Relaxed point defects in KSbC2 (Cmcm)

Each is one defect in a periodic cell, named by the atoms that it adds and removes. Nearby atoms may have rearranged, and its site needn't be the most stable one. Unless it was free, the lattice is the bulk crystal's, which may come from another functional.

O in place of one C atom (C31K16OSb16), relaxed in r2SCAN:
64
Lattice="-10.7366 -16.5072 0 -2.1473 -16.5072 5.0023 4.2946 33.0143 0" pbc="T T T"
C -7.845 -0.017 0.004
C -4.981 0.006 0.002
C -3.55 0.004 0.003
C -0.69 0 0.006
O -9.276 -16.315 1.249
C -7.13 -0.012 1.249
C -5.692 0.001 1.248
C -2.838 0.009 1.248
C -1.409 0.021 1.248
C -3.481 16.521 1.248
C -0.688 16.492 1.248
C 0.745 16.489 1.248
K -8.605 -9.68 1.256
K -4.308 -9.683 1.256
Sb -4.32 -5.952 1.256
Sb -8.617 -5.95 1.256
Sb -6.467 -4.093 1.255
Sb -2.177 -4.088 1.255
K -4.303 2.892 1.255
K -0.045 2.944 1.255
K -6.455 6.816 1.255
K -2.171 6.82 1.256
Sb -6.467 10.568 1.256
Sb -2.18 10.574 1.256
Sb -4.326 12.439 1.255
Sb -0.027 12.422 1.255
K -2.143 19.43 1.255
K 2.145 19.413 1.255
C -7.138 -16.498 2.504
C -7.845 -0.018 2.493
C -4.981 0.005 2.495
C -3.55 0.003 2.494
C -0.69 -0.001 2.491
C -1.396 16.498 2.498
C 1.458 16.488 2.498
C -10.027 -16.521 2.568
C -4.98 -16.517 3.748
Sb -4.307 -12.415 3.749
K -4.32 -2.891 3.747
C -7.118 -0.006 3.749
C -5.693 0.011 3.741
C 0.741 16.49 3.744
K -10.764 -19.433 3.762
K -6.467 -19.398 3.765
C -9.265 -16.513 3.75
C -7.84 -16.496 3.758
Sb -8.608 -12.426 3.752
Sb -6.461 -10.564 3.751
Sb -2.16 -10.556 3.76
K -6.468 -6.816 3.759
K -2.175 -6.818 3.758
K -8.617 -2.926 3.75
C -2.833 -0.01 3.751
C -1.406 -0.017 3.755
Sb -6.46 4.081 3.76
Sb -2.16 4.092 3.763
Sb -4.313 5.944 3.763
Sb -0.013 5.951 3.754
K -4.321 9.69 3.755
K -0.028 9.69 3.756
C -7.879 -0.014 4.931
C -4.991 0.009 4.995
C -3.544 -0.009 5.001
C -0.689 -0.019 5.001
